Relaxed structures from a DFT study of Mg on Si's site next to P on Si's site in Si3N4 (P63/m)

They can include metastable forms, forms that only their symmetry keeps from distorting, and reference structures, such as a clean host or a free molecule. Many lattices were held, and may come from another functional. Learned potentials proposed many of the starting structures, and made any amorphous part.

A supercell with the defect (1 Mg, 96 N, 1 P and 70 Si atoms, charge -1), relaxed in r2SCAN:
168
Lattice="0 -13.173 0 11.4082 -6.5865 0 -3.8027 6.5865 11.6245" pbc="T T T"
N 8.638 -15.359 0.731
Si 5.396 -14.667 0.716
Si 10.023 -14.318 0.714
N 5.227 -12.952 0.73
N 8.972 -11.206 0.723
Si -0.225 -10.476 0.736
Si 7.392 -10.501 0.725
N -0.006 -8.766 0.719
N 4.821 -8.76 0.733
N 7.604 -8.786 0.75
Si 1.591 -8.105 0.728
Si 9.193 -8.106 0.735
Si 6.228 -7.746 0.738
N 1.412 -6.383 0.732
N 9.013 -6.381 0.733
N 5.17 -4.579 0.72
Si 3.568 -3.901 0.712
N 1.069 -2.141 0.744
N 1.37 -11.132 0.763
N 3.739 -2.138 0.756
P 2.405 -1.12 0.759
N 10.38 -17.58 2.185
Si 7.809 -15.848 2.172
N 6.215 -15.146 2.169
N 2.367 -13.415 2.187
N 9.997 -13.369 2.159
Si 5.191 -12.014 2.181
Si 2.2 -11.644 2.182
Si 9.816 -11.645 2.172
N 3.797 -10.989 2.185
N 6.584 -10.99 2.182
Si 4.01 -9.265 2.18
N 2.429 -8.556 2.182
N 10.048 -8.545 2.184
N 6.185 -6.783 2.18
Si 1.381 -5.432 2.178
Si 8.979 -5.428 2.181
Si 6.002 -5.057 2.174
N 0.005 -4.379 2.178
N 2.779 -4.4 2.176
N 7.595 -4.39 2.172
Si 0.22 -2.668 2.196
N 8.617 -15.352 3.617
Si 5.397 -14.693 3.63
Si 10.019 -14.328 3.604
N 5.21 -12.969 3.63
N 1.368 -11.224 3.639
N 8.983 -11.185 3.619
Si -0.216 -10.5 3.638
Si 7.399 -10.49 3.631
N -0.002 -8.784 3.613
N 4.824 -8.766 3.628
N 7.607 -8.772 3.632
Si 1.589 -8.105 3.634
Si 9.203 -8.098 3.637
Si 6.221 -7.736 3.632
N 1.412 -6.379 3.629
N 9.012 -6.376 3.632
N 5.171 -4.615 3.63
Si 3.589 -3.915 3.632
N 3.804 -2.198 3.628
N 1.019 -2.18 3.65
Si 2.421 -1.177 3.664
N -1.428 -6.789 5.024
Si 5.187 -12.017 5.085
Si 2.211 -11.653 5.096
N 3.803 -10.979 5.081
N 6.586 -10.993 5.079
Si 4.013 -9.262 5.083
N 2.431 -8.556 5.081
N 6.185 -6.787 5.081
Si 1.379 -5.434 5.088
Si 8.987 -5.427 5.089
Si -1.599 -5.068 5.08
Si 6.013 -5.062 5.083
N -0.001 -4.393 5.086
N 2.778 -4.407 5.079
N 7.603 -4.39 5.068
Si 0.204 -2.68 5.101
Si 7.822 -2.671 5.086
N -1.37 -1.957 5.086
N 6.228 -1.975 5.076
N 2.405 -0.206 5.089
N -1.015 2.173 5.09
N 8.626 -15.355 6.528
N 5.218 -12.971 6.532
N 1.381 -11.208 6.547
N 8.99 -11.111 6.506
Si 7.396 -10.478 6.531
N 0.004 -8.776 6.512
N 4.839 -8.78 6.526
N 7.599 -8.763 6.536
Si 1.594 -8.102 6.544
Si 9.195 -8.101 6.541
Si -1.385 -7.709 6.513
Si 6.218 -7.735 6.534
N 1.435 -6.374 6.533
N 9.011 -6.381 6.534
N 5.169 -4.628 6.533
Si 3.587 -3.924 6.539
N 1.017 -2.157 6.54
N 3.801 -2.208 6.519
Si 5.392 -1.528 6.532
Si 2.433 -1.164 6.541
Si -0.209 -10.487 6.552
N -1.348 -6.671 7.792
Si 5.201 -12.026 7.991
N 3.817 -10.987 7.989
N 6.604 -11.004 7.989
Si 4.029 -9.269 7.984
N 2.48 -8.526 7.974
N 6.179 -6.8 7.991
Si 1.357 -5.432 7.994
Si 6.015 -5.073 7.986
Si -1.575 -5.047 7.951
N 2.78 -4.414 7.993
N 7.596 -4.412 7.955
N 0.015 -4.344 8.002
Si 7.814 -2.678 8.002
Si 0.219 -2.646 8.001
N 6.206 -1.99 7.973
N -1.37 -1.949 7.995
N 2.434 -0.222 7.986
Si -2.42 1.161 7.989
Si 2.226 1.497 7.994
N -1.004 2.149 7.992
Si 7.42 -10.518 9.448
N 4.836 -8.783 9.445
N 7.614 -8.793 9.443
Si 1.617 -8.132 9.441
Si 6.227 -7.753 9.438
Mg -1.326 -7.681 9.439
N 1.4 -6.387 9.447
N 5.181 -4.618 9.442
Si 3.595 -3.915 9.441
Si -2.211 -1.511 9.447
Si 5.415 -1.532 9.446
N -2.409 0.209 9.448
N 5.23 0.199 9.447
N 1.383 1.853 9.444
Si -0.169 2.658 9.442
N -2.889 4.346 9.44
N 0.167 -8.906 9.473
N -2.408 -4.645 9.462
N 3.813 -2.199 9.454
N 1.024 -2.141 9.453
Si 2.442 -1.15 9.454
Si 5.192 -12.023 10.899
N 3.809 -10.982 10.903
N 6.595 -11.002 10.904
Si 4.026 -9.265 10.902
N 2.47 -8.524 10.92
N 6.186 -6.795 10.885
Si 1.377 -5.429 10.889
Si 6.014 -5.067 10.897
N 0.008 -4.37 10.904
N 2.784 -4.408 10.896
Si 0.216 -2.66 10.896
Si 7.815 -2.676 10.863
N -1.372 -1.96 10.9
N 6.22 -1.979 10.926
N 2.422 -0.214 10.92
Si -2.424 1.158 10.901
Si 2.218 1.507 10.898
N -1.016 2.159 10.899
Si -1.587 -5.042 10.951
N 7.6 -4.401 10.954
N -1.383 -6.713 11.169
